Relaxed structures from a DFT study of Cl on C's site in SiC (F-43m)

They can include metastable forms and reference structures, such as a clean host or a free molecule. Learned potentials proposed many of the starting structures, and made any amorphous part.

A periodic cell (C127ClSi128, charge +3), relaxed in HSE06:
256
Lattice="-8.6976 8.6976 8.6976 8.6976 -8.6976 8.6976 8.6976 8.6976 -8.6976" pbc="T T T"
Si 8.653 6.537 -6.479
C 7.598 5.431 -5.424
C 5.435 7.61 -5.434
Si 8.697 4.35 -4.341
Si 4.348 4.352 -4.35
Si 6.513 6.524 -4.339
Si 4.348 8.69 -4.35
C 3.262 3.263 -3.262
C 7.612 3.263 -3.261
C 11.959 3.261 -3.261
C 5.433 5.435 -3.259
C 9.784 5.436 -3.261
C 3.261 7.609 -3.262
C 7.608 7.61 -3.26
C 5.435 9.786 -3.261
Si 4.352 2.189 -2.178
Si 8.707 2.184 -2.176
Si 13.046 2.174 -2.172
Si 2.176 4.352 -2.173
Si 6.524 4.352 -2.174
Si 10.873 4.35 -2.171
Si 4.347 6.52 -2.173
Si 8.697 6.523 -2.172
Si 6.523 8.69 -2.174
Si 4.346 10.84 -2.172
C 3.261 1.095 -1.087
C 7.622 1.099 -1.082
C 11.959 1.087 -1.087
C 1.086 3.263 -1.087
C 5.436 3.263 -1.087
C 9.787 3.264 -1.086
C 3.261 5.436 -1.087
C 7.61 5.436 -1.087
C 1.086 7.609 -1.087
C 5.436 7.609 -1.087
C 3.261 9.777 -1.087
Si 4.346 0.032 -0.003
Si 8.705 0.001 -0.001
Si 13.043 0.001 -0.001
Si 2.17 2.189 0.004
Si 6.524 2.182 -0.001
Si 10.872 2.174 -0.003
Si 8.697 4.349 -0.003
Si -0.001 4.352 -0.001
Si 4.347 4.352 -0.002
Si 2.176 6.52 -0.002
Si 6.524 6.52 -0.001
Si -0.001 8.69 -0.001
Si 4.352 8.683 0.004
Si 2.177 10.84 -0.003
C 3.266 -1.066 1.108
C 16.301 -1.083 1.091
C 1.083 1.094 1.091
C 5.435 1.087 1.086
C 9.785 1.085 1.086
C 14.132 1.089 1.086
C 3.261 3.263 1.088
C 7.608 3.263 1.086
C 11.959 3.261 1.086
C 1.09 5.435 1.084
C 5.433 5.437 1.084
C 9.784 5.436 1.086
C -1.086 7.61 1.086
C 3.261 7.609 1.088
C 7.612 7.609 1.086
C 1.088 9.786 1.086
C 5.44 9.778 1.091
C 3.257 11.939 1.108
C -1.087 11.96 1.086
C 1.066 14.129 1.108
Si 4.346 -2.177 2.207
Si 8.705 -2.175 2.175
Si 13.043 -2.175 2.175
Si 2.16 0.044 2.218
Si 6.522 -0.001 2.173
Si 10.871 -0.01 2.164
Si 15.209 0.008 2.182
Si -0.008 2.186 2.182
Si 4.348 2.182 2.175
Si 8.69 2.167 2.163
Si 13.046 2.174 2.166
Si 6.513 4.348 2.164
Si 10.868 4.345 2.16
Si 2.175 4.352 2.175
Si 0.009 6.524 2.165
Si 4.348 6.52 2.175
Si 8.697 6.523 2.166
Si 2.175 8.69 2.175
Si 6.531 8.686 2.182
Si 4.363 10.828 2.218
Si 0.001 10.873 2.174
Si 2.177 13.049 2.207
C 11.964 1.076 3.25
C -1.076 5.431 3.25
C 7.599 5.442 3.25
C 3.261 -3.262 3.269
C 7.622 -3.256 3.273
C 11.959 -3.262 3.261
C 1.083 -1.083 3.268
C 5.435 -1.088 3.261
C 9.785 -1.088 3.26
C -1.091 1.091 3.265
C 3.267 1.099 3.273
C 7.607 1.084 3.258
C -3.263 3.263 3.262
C 1.088 3.263 3.263
C 5.434 3.263 3.26
C 9.78 3.258 3.255
C 3.261 5.436 3.261
C 1.088 7.61 3.26
C 5.435 7.609 3.263
C -1.084 9.788 3.258
C 3.256 9.773 3.273
C 1.088 11.96 3.261
Si 10.872 -2.177 4.348
Si 8.69 -0.011 4.341
Si 10.858 2.131 4.305
Si -2.175 2.175 4.349
Si 6.512 2.167 4.341
Si 0.008 4.35 4.348
Si 4.346 4.349 4.348
Si 8.654 4.335 4.305
Si -2.131 6.538 4.305
Si 2.177 6.523 4.348
Si 6.515 6.523 4.348
Si 0.011 8.706 4.341
Si -2.167 10.884 4.341
Si 4.352 -4.353 4.363
Si 8.707 -4.35 4.358
Si 2.17 -2.171 4.363
Si 6.523 -2.175 4.357
Si -0.008 0.008 4.36
Si 4.348 0.001 4.357
Si 2.173 2.184 4.358
Si 4.35 8.688 4.358
Si 2.175 10.872 4.357
C 7.612 -5.435 5.437
C 5.436 -3.262 5.437
C 9.787 -3.261 5.439
C 3.261 -1.087 5.437
C 7.608 -1.088 5.437
C 1.088 1.089 5.437
C 5.435 1.085 5.437
C 9.78 1.081 5.432
C 11.964 3.241 5.415
C -1.088 3.263 5.437
C 3.262 3.265 5.439
C 7.604 3.257 5.432
C -3.241 5.432 5.415
C 1.088 5.436 5.435
C 5.435 5.436 5.435
C 9.764 5.441 5.415
C -1.081 7.615 5.432
C 3.26 7.608 5.439
C 7.611 7.61 5.437
C -3.258 9.792 5.432
C 1.088 9.787 5.437
C 5.435 9.783 5.437
Si 10.639 4.116 6.29
Si -4.117 6.756 6.291
Si 8.697 -6.515 6.524
Si 6.524 -4.348 6.526
Si 4.347 -2.176 6.526
Si 8.697 -2.177 6.524
Si 2.175 0.001 6.526
Si 6.513 -0.01 6.522
Si 10.868 -0.015 6.519
Si 8.654 2.13 6.509
Si 0.008 2.174 6.524
Si 4.346 2.174 6.524
Si 6.508 4.345 6.519
Si -2.142 4.351 6.526
Si 2.177 4.35 6.525
Si 0.014 6.527 6.519
Si 4.346 6.522 6.525
Si 8.665 6.521 6.525
Si -6.521 8.73 6.526
Si -2.131 8.742 6.509
Si 2.177 8.698 6.524
Si 6.515 8.698 6.524
C 7.599 -7.599 7.605
C 5.433 -5.433 7.609
C 3.261 -3.262 7.61
C 7.61 -3.262 7.61
C 1.09 -1.09 7.609
C 5.433 -1.09 7.611
C -1.076 1.076 7.605
C 3.261 1.087 7.61
C 7.598 1.076 7.616
C -3.241 3.241 7.606
C 9.764 3.241 7.615
C 1.088 3.261 7.61
C 5.435 3.261 7.61
Cl -5.436 5.436 7.61
C -1.08 5.436 7.61
C 3.261 5.436 7.61
C 7.603 5.436 7.61
C -3.241 7.631 7.615
C 1.088 7.611 7.61
C 5.435 7.611 7.61
Si 8.653 -8.654 8.712
Si 6.513 -6.513 8.699
Si 4.347 -4.347 8.694
Si 2.176 -2.176 8.694
Si 6.524 -2.175 8.694
Si 0.009 -0.01 8.699
Si 4.348 0.001 8.694
Si -2.131 2.131 8.712
Si 2.177 2.174 8.697
Si 6.515 2.174 8.697
Si 0.014 4.345 8.701
Si 4.346 4.35 8.696
Si 8.665 4.351 8.695
Si -2.142 6.521 8.695
Si 2.177 6.522 8.696
Si 6.508 6.527 8.701
Si -4.117 4.116 8.93
Si -6.756 6.756 8.93
C 7.608 -5.435 9.784
C 5.436 -3.261 9.784
C 3.262 -1.087 9.784
C 1.088 1.085 9.784
C 5.435 1.089 9.783
C -1.081 3.257 9.789
C 3.26 3.265 9.782
C -3.241 5.441 9.805
C 1.088 5.436 9.785
C 5.435 5.436 9.785
C -1.088 7.61 9.784
C 3.262 7.608 9.782
Si 6.523 -4.348 10.864
Si 4.352 -2.17 10.857
Si 2.175 0.001 10.864
Si 6.531 0.008 10.86
Si 0.011 2.167 10.88
Si 4.35 2.184 10.862
Si -2.131 4.335 10.916
Si 2.177 4.349 10.873
Si 6.515 4.35 10.872
C 3.256 1.099 11.948
C 3.261 -3.261 11.952
C 1.088 -1.088 11.96
C 5.44 -1.083 11.952
C -1.084 1.084 11.962
C -3.258 3.257 11.966
C 1.088 3.263 11.961
C 5.435 3.263 11.957
Si 4.346 -4.346 13.014
Si 2.177 -2.177 13.014
Si 0.001 -0.001 13.047
Si 4.363 0.044 13.002
Si 2.175 2.182 13.046
Si -2.167 2.167 13.058
C 3.257 -1.066 14.113
C 1.088 1.087 14.134
C 1.066 -1.066 16.304

A periodic cell (C127ClSi128, charge +2, net moment 1 μB), relaxed in HSE06:
256
Lattice="-8.6976 8.6976 8.6976 8.6976 -8.6976 8.6976 8.6976 8.6976 -8.6976" pbc="T T T"
C 7.61 7.61 -7.61
C 11.955 5.437 -5.439
C 5.437 7.61 -5.438
Si 6.532 6.525 -4.358
Si 8.698 4.351 -4.348
Si 10.871 6.522 -4.348
Si 8.698 8.691 -4.348
C 7.611 3.264 -3.259
C 11.957 3.263 -3.263
C 5.447 5.433 -3.273
C 9.784 5.436 -3.261
C 7.612 7.61 -3.263
C 5.438 9.788 -3.265
Si 4.346 2.177 -2.172
Si 8.696 2.184 -2.165
Si 10.869 4.35 -2.174
Si 6.529 4.35 -2.175
Si 4.386 6.538 -2.212
Si 8.699 6.523 -2.174
Si 6.533 8.705 -2.181
Si 4.355 10.883 -2.181
Si 2.173 13.049 -2.174
C 3.261 1.086 -1.087
C 7.611 1.09 -1.085
C 11.957 1.086 -1.086
C 5.437 3.262 -1.087
C 9.785 3.265 -1.084
C 14.123 3.258 -1.091
C 3.285 5.429 -1.111
C 7.611 5.437 -1.087
C 5.445 7.615 -1.091
C 9.783 7.608 -1.084
C 3.265 9.795 -1.091
C 1.087 11.961 -1.087
C 3.258 14.133 -1.084
Si 2.418 6.767 -0.244
Si 8.698 0.001 0.002
Si 15.183 2.137 -0.014
Si 2.175 2.15 -0.001
Si 6.529 2.174 0.001
Si 10.869 2.175 0.001
Si 4.373 4.348 -0.001
Si 13.034 4.346 -0.003
Si 8.699 4.351 0.001
Si 6.534 6.527 -0.003
Si 10.869 6.522 0.002
Si 4.386 8.736 -0.014
Si 2.177 10.884 -0.003
Si 0.001 13.049 0.002
Si 2.172 15.219 0.001
C 3.261 -1.088 1.087
C 11.955 -1.09 1.088
C 1.087 1.084 1.087
C 5.447 1.076 1.084
C 9.784 1.088 1.087
C 14.121 1.076 1.091
C 3.285 3.238 1.08
C 7.611 3.262 1.087
C 11.958 3.262 1.087
Cl 1.086 5.436 1.087
C 5.439 5.436 1.087
C 9.784 5.436 1.087
C 3.285 7.635 1.095
C 7.611 7.611 1.087
C 1.087 9.789 1.087
C 5.447 9.797 1.091
C -1.088 11.961 1.087
C 3.261 11.961 1.087
C 1.087 14.134 1.087
Si 2.177 -0.011 2.178
Si 6.532 -0.009 2.176
Si 10.871 0.001 2.173
Si 15.22 -0.006 2.174
Si 4.386 2.137 2.189
Si -0.002 2.15 2.175
Si 8.699 2.175 2.174
Si 13.039 2.174 2.174
Si 6.534 4.346 2.178
Si 10.869 4.351 2.173
Si 4.373 6.524 2.175
Si 8.699 6.522 2.173
Si 2.175 8.723 2.175
Si 6.529 8.698 2.174
Si -0.004 10.884 2.178
Si 4.349 10.879 2.174
Si -2.175 13.049 2.174
Si 2.172 13.049 2.173
Si 0.001 15.219 2.173
Si 2.419 4.105 2.419
Si -0.245 6.768 2.419
C 7.61 -3.261 3.261
C 11.959 -3.261 3.261
C 1.087 -1.088 3.262
C 5.437 -1.089 3.261
C 9.784 -1.087 3.261
C -1.088 1.086 3.262
C 3.265 1.078 3.266
C 7.612 1.086 3.261
C 11.958 1.09 3.26
C 1.079 3.238 3.286
C 5.445 3.258 3.266
C 9.783 3.265 3.259
C -1.112 5.429 3.286
C 3.285 5.444 3.286
C 7.611 5.436 3.262
C 1.094 7.635 3.286
C 5.437 7.611 3.262
C 9.785 7.608 3.259
C -1.092 9.795 3.266
C 3.261 9.787 3.262
C 1.086 11.961 3.262
C -1.085 14.133 3.259
Si 6.522 -2.175 4.342
Si 10.874 -2.171 4.338
Si 8.698 0.001 4.342
Si 13.053 0.007 4.338
Si -2.173 2.177 4.347
Si 10.872 2.184 4.34
Si 8.699 4.35 4.349
Si 13.039 4.35 4.349
Si 6.529 6.523 4.349
Si 10.869 6.523 4.349
Si 4.346 8.696 4.347
Si 8.696 8.689 4.34
Si 2.173 10.879 4.349
Si 6.516 10.866 4.338
Si 4.339 13.046 4.34
Si 4.355 -0.01 4.356
Si 2.188 2.137 4.387
Si 6.533 2.168 4.356
Si -0.001 4.348 4.374
Si 4.386 4.335 4.387
Si -2.213 6.538 4.387
Si 2.175 6.525 4.374
Si -0.015 8.736 4.387
Si -2.182 10.883 4.356
C 11.958 -5.435 5.435
C 5.424 -3.258 5.425
C 9.784 -3.261 5.432
C 3.26 -1.089 5.438
C 7.61 -1.087 5.435
C 11.963 -1.082 5.427
C 1.083 1.076 5.448
C 5.439 1.085 5.439
C 9.781 1.099 5.425
C -1.088 3.262 5.438
C 3.265 3.258 5.446
C 7.612 3.263 5.438
C 11.958 3.264 5.434
C -3.274 5.433 5.448
C 1.087 5.436 5.44
C 5.447 5.44 5.448
C 9.784 5.436 5.436
C -5.439 7.61 5.438
C -1.092 7.615 5.446
C 3.261 7.611 5.438
C 7.611 7.609 5.434
C -3.265 9.788 5.439
C 1.09 9.797 5.448
C 5.432 9.782 5.433
Si 6.485 -4.363 6.486
Si 10.872 -4.349 6.499
Si 4.342 -2.175 6.523
Si 8.696 -2.173 6.499
Si 2.175 -0.009 6.532
Si 6.524 -0.001 6.525
Si 10.886 0.038 6.486
Si 0 2.174 6.53
Si 4.355 2.168 6.534
Si 8.698 2.181 6.523
Si 2.177 4.346 6.535
Si 6.532 4.348 6.532
Si -2.175 4.35 6.53
Si -4.358 6.525 6.532
Si -0.004 6.527 6.535
Si 4.349 6.523 6.53
Si 8.698 6.522 6.523
Si -2.182 8.705 6.534
Si 2.173 8.698 6.53
Si 6.516 8.687 6.517
Si 4.337 10.866 6.517
C 9.792 -5.46 7.587
C 3.26 -3.261 7.611
C 7.586 -3.253 7.587
C 5.434 -1.087 7.611
C 9.777 -1.063 7.587
C -1.086 1.09 7.612
C 3.26 1.086 7.613
C 7.61 1.089 7.611
C -3.26 3.264 7.612
C 1.087 3.262 7.612
C 5.437 3.263 7.613
C -1.088 5.437 7.612
C 3.261 5.436 7.612
C 7.613 5.437 7.614
C -7.611 7.61 7.611
C -3.264 7.61 7.612
C 1.086 7.611 7.612
C 5.433 7.609 7.612
C 7.605 9.776 7.606
Si 8.452 -4.593 8.453
Si 6.498 -2.173 8.697
Si 0.001 0.001 8.698
Si 4.341 0.001 8.699
Si 8.696 0.025 8.697
Si -2.166 2.184 8.697
Si 2.173 2.175 8.7
Si 6.522 2.181 8.699
Si 4.348 4.35 8.7
Si -4.349 4.351 8.698
Si 0.001 4.351 8.7
Si -2.175 6.523 8.7
Si 2.172 6.522 8.7
Si 6.522 6.522 8.698
Si -4.349 8.691 8.699
Si 4.339 8.689 8.697
Si 8.694 8.687 8.695
C 7.586 -5.46 9.793
C 5.432 -3.261 9.785
C 3.26 -1.087 9.785
C 7.586 -1.063 9.777
C 1.087 1.088 9.785
C 5.424 1.099 9.781
C -1.085 3.265 9.786
C 3.258 3.265 9.784
C -3.262 5.436 9.785
C 1.087 5.436 9.785
C 5.435 5.436 9.785
C -1.085 7.608 9.784
Si 6.498 -4.349 10.873
Si 4.337 -2.171 10.875
Si 2.172 0.001 10.872
Si 6.485 0.038 10.886
Si 0 2.175 10.87
Si 4.339 2.184 10.873
Si -2.175 4.35 10.87
Si 2.172 4.351 10.87
Si -4.349 6.522 10.872
Si 0.001 6.522 10.87
Si 4.348 6.523 10.87
C 5.434 -5.435 11.959
C 3.26 -3.261 11.96
C 5.426 -1.082 11.964
C -1.087 1.086 11.958
C 3.259 1.09 11.959
C -3.264 3.263 11.958
C 1.087 3.262 11.958
C 5.433 3.264 11.959
Si 2.173 2.174 13.04
Si -0.004 4.346 13.035
Si 4.349 4.35 13.04
Si 4.337 0.007 13.053
C 1.09 1.076 14.122
C -1.092 3.258 14.124
Si 2.173 -0.006 15.221
Si -0.015 2.137 15.183

A periodic cell (C127ClSi128, charge +3), relaxed in DD-r2SCAN (15.3% exact exchange):
256
Lattice="-8.6887 8.6887 8.6887 8.6887 -8.6887 8.6887 8.6887 8.6887 -8.6887" pbc="T T T"
Si 8.644 6.531 -6.472
C 7.591 5.426 -5.419
C 5.428 7.602 -5.428
Si 4.343 4.348 -4.345
Si 8.688 4.346 -4.336
Si 6.506 6.518 -4.334
C 3.258 3.26 -3.259
C 7.604 3.26 -3.258
C 11.947 3.258 -3.257
C 5.427 5.43 -3.255
C 9.774 5.431 -3.257
C 3.257 7.601 -3.259
C 7.6 7.602 -3.256
C 5.429 9.776 -3.257
Si 4.348 2.187 -2.176
Si 8.698 2.182 -2.173
Si 13.032 2.171 -2.169
Si 2.173 4.348 -2.171
Si 6.517 4.348 -2.172
Si 10.862 4.346 -2.169
Si 4.342 6.513 -2.171
Si 8.687 6.516 -2.169
Si 6.516 8.681 -2.171
Si 4.341 10.829 -2.169
C 3.258 1.094 -1.086
C 7.613 1.098 -1.081
C 11.946 1.086 -1.086
C 1.085 3.26 -1.086
C 5.43 3.26 -1.086
C 9.777 3.261 -1.085
C 3.258 5.43 -1.086
C 7.602 5.43 -1.086
C 1.085 7.601 -1.086
C 5.43 7.601 -1.086
C 3.258 9.767 -1.086
Si 4.341 0.032 -0.003
Si 8.696 0 -0.001
Si 13.029 0.001 0
Si 2.168 2.187 0.004
Si 6.516 2.18 -0.001
Si 10.861 2.171 -0.003
Si -0.001 4.348 0
Si 4.342 4.348 -0.001
Si 8.687 4.345 -0.003
Si 2.173 6.513 -0.001
Si 6.517 6.513 0
Si 4.348 8.674 0.004
Si 2.174 10.829 -0.003
C 3.261 -1.066 1.106
C 16.283 -1.081 1.091
C 1.081 1.093 1.091
C 5.428 1.085 1.085
C 9.775 1.084 1.085
C 14.117 1.088 1.086
C 3.257 3.26 1.087
C 7.6 3.259 1.085
C 11.946 3.258 1.085
C 1.088 5.43 1.084
C 5.427 5.431 1.084
C 9.774 5.43 1.085
C -1.084 7.602 1.085
C 3.258 7.601 1.087
C 7.604 7.601 1.086
C 1.087 9.776 1.085
C 5.435 9.768 1.091
C -1.086 11.948 1.085
C 3.255 11.927 1.106
C 1.065 14.116 1.106
Si 4.341 -2.175 2.205
Si 8.696 -2.173 2.173
Si 13.029 -2.173 2.173
Si 2.157 0.044 2.217
Si 6.515 -0.001 2.171
Si 10.859 -0.01 2.163
Si 15.193 0.008 2.181
Si -0.009 2.184 2.181
Si 4.343 2.18 2.173
Si 8.68 2.164 2.16
Si 13.031 2.172 2.164
Si 2.172 4.348 2.173
Si 6.506 4.343 2.163
Si 10.856 4.34 2.157
Si 0.009 6.518 2.163
Si 4.343 6.513 2.173
Si 8.688 6.515 2.164
Si 2.173 8.681 2.173
Si 6.524 8.677 2.181
Si 4.358 10.817 2.217
Si 0.001 10.862 2.171
Si 2.174 13.036 2.205
C 11.951 1.075 3.247
C -1.075 5.426 3.247
C 7.591 5.435 3.247
C 3.258 -3.258 3.266
C 7.613 -3.253 3.27
C 11.946 -3.258 3.258
C 1.081 -1.081 3.266
C 5.429 -1.087 3.257
C 9.775 -1.088 3.256
C -1.091 1.09 3.262
C 3.263 1.097 3.27
C 7.598 1.082 3.255
C -3.26 3.26 3.26
C 1.086 3.26 3.261
C 5.428 3.259 3.256
C 9.769 3.253 3.251
C 3.258 5.43 3.258
C 1.087 7.602 3.256
C 5.429 7.601 3.261
C -1.083 9.779 3.255
C 3.253 9.763 3.27
C 1.087 11.948 3.257
Si 10.861 -2.175 4.344
Si 8.68 -0.012 4.336
Si 13.031 -0.008 4.344
Si 10.846 2.128 4.3
Si -2.174 2.173 4.346
Si 6.504 2.164 4.336
Si 0.007 4.345 4.344
Si 4.341 4.345 4.344
Si 8.644 4.33 4.3
Si -2.129 6.531 4.3
Si 2.175 6.516 4.344
Si 6.508 6.515 4.344
Si 0.011 8.697 4.336
Si -2.164 10.873 4.336
Si 4.348 -4.348 4.36
Si 8.698 -4.346 4.354
Si 2.168 -2.168 4.36
Si 6.516 -2.173 4.352
Si -0.009 0.008 4.356
Si 4.343 0 4.352
Si 2.17 2.182 4.354
Si 4.345 8.679 4.354
Si 2.173 10.861 4.352
C 7.604 -5.43 5.432
C 5.43 -3.258 5.432
C 9.777 -3.257 5.433
C 3.257 -1.085 5.432
C 7.6 -1.088 5.431
C 1.086 1.088 5.432
C 5.428 1.084 5.431
C 9.769 1.079 5.426
C 11.949 3.238 5.411
C -1.088 3.26 5.432
C 3.259 3.261 5.433
C 7.595 3.253 5.426
C -3.239 5.427 5.411
C 1.087 5.431 5.43
C 5.429 5.43 5.43
C 9.754 5.434 5.411
C -1.079 7.607 5.426
C 3.257 7.6 5.433
C 7.603 7.601 5.432
C -3.254 9.782 5.426
C 1.087 9.777 5.431
C 5.429 9.773 5.432
Si 10.629 4.114 6.286
Si -4.114 6.747 6.286
Si 8.688 -6.509 6.518
Si 6.517 -4.344 6.52
Si 4.342 -2.174 6.52
Si 8.687 -2.175 6.517
Si 2.172 0.001 6.52
Si 6.506 -0.01 6.515
Si 10.856 -0.015 6.513
Si 8.644 2.128 6.502
Si 0.007 2.172 6.518
Si 4.341 2.171 6.517
Si -2.14 4.347 6.519
Si 2.175 4.346 6.518
Si 6.501 4.34 6.513
Si 0.015 6.52 6.513
Si 4.341 6.515 6.518
Si 8.656 6.514 6.519
Si -6.514 8.721 6.519
Si -2.129 8.733 6.502
Si 2.175 8.69 6.517
Si 6.508 8.689 6.518
C 7.591 -7.591 7.598
C 5.427 -5.428 7.602
C 3.258 -3.258 7.603
C 7.602 -3.258 7.603
C 1.088 -1.089 7.602
C 5.427 -1.089 7.604
C -1.075 1.075 7.598
C 3.258 1.086 7.603
C 7.591 1.075 7.608
C -3.239 3.238 7.6
C 9.754 3.238 7.606
C 1.087 3.258 7.603
C 5.429 3.258 7.602
Cl -5.431 5.431 7.603
C -1.079 5.43 7.603
C 3.258 5.43 7.603
C 7.594 5.43 7.603
C -3.239 7.623 7.606
C 1.087 7.603 7.602
C 5.429 7.603 7.603
Si 8.644 -8.644 8.703
Si 6.506 -6.507 8.69
Si 4.342 -4.343 8.686
Si 2.173 -2.174 8.686
Si 6.517 -2.173 8.686
Si 0.009 -0.01 8.69
Si 4.343 0.001 8.686
Si 8.688 -0.008 8.688
Si -2.129 2.128 8.703
Si 2.175 2.171 8.688
Si 6.508 2.172 8.688
Si 0.015 4.34 8.693
Si 4.341 4.346 8.687
Si 8.656 4.347 8.686
Si -2.14 6.514 8.686
Si 2.175 6.515 8.687
Si 6.501 6.52 8.693
Si -4.114 4.113 8.92
Si -6.748 6.747 8.92
C 7.6 -5.429 9.774
C 5.43 -3.258 9.774
C 3.258 -1.085 9.774
C 1.087 1.084 9.774
C 5.429 1.088 9.773
C -1.079 3.253 9.78
C 3.257 3.261 9.772
C -3.239 5.434 9.795
C 1.087 5.43 9.776
C 5.429 5.431 9.776
C -1.088 7.601 9.774
C 3.259 7.6 9.772
Si 4.348 -2.168 10.846
Si 6.524 0.008 10.849
Si 6.516 -4.343 10.853
Si 2.173 0 10.853
Si 0.011 2.164 10.869
Si 4.345 2.182 10.851
Si -2.129 4.33 10.905
Si 2.175 4.345 10.862
Si 6.508 4.346 10.861
C 3.258 -3.258 11.939
C 1.087 -1.087 11.948
C 5.435 -1.081 11.94
C 3.253 1.098 11.936
C 1.087 3.259 11.949
C 5.429 3.26 11.945
C -1.083 1.082 11.951
C -3.254 3.253 11.954
Si 4.341 -4.342 13.001
Si 2.174 -2.175 13.001
Si 0.001 -0.001 13.034
Si 4.358 0.044 12.989
Si -2.164 2.164 13.045
Si 2.173 2.18 13.033
C 3.255 -1.066 14.099
C 1.087 1.085 14.121
C 1.065 -1.066 16.288
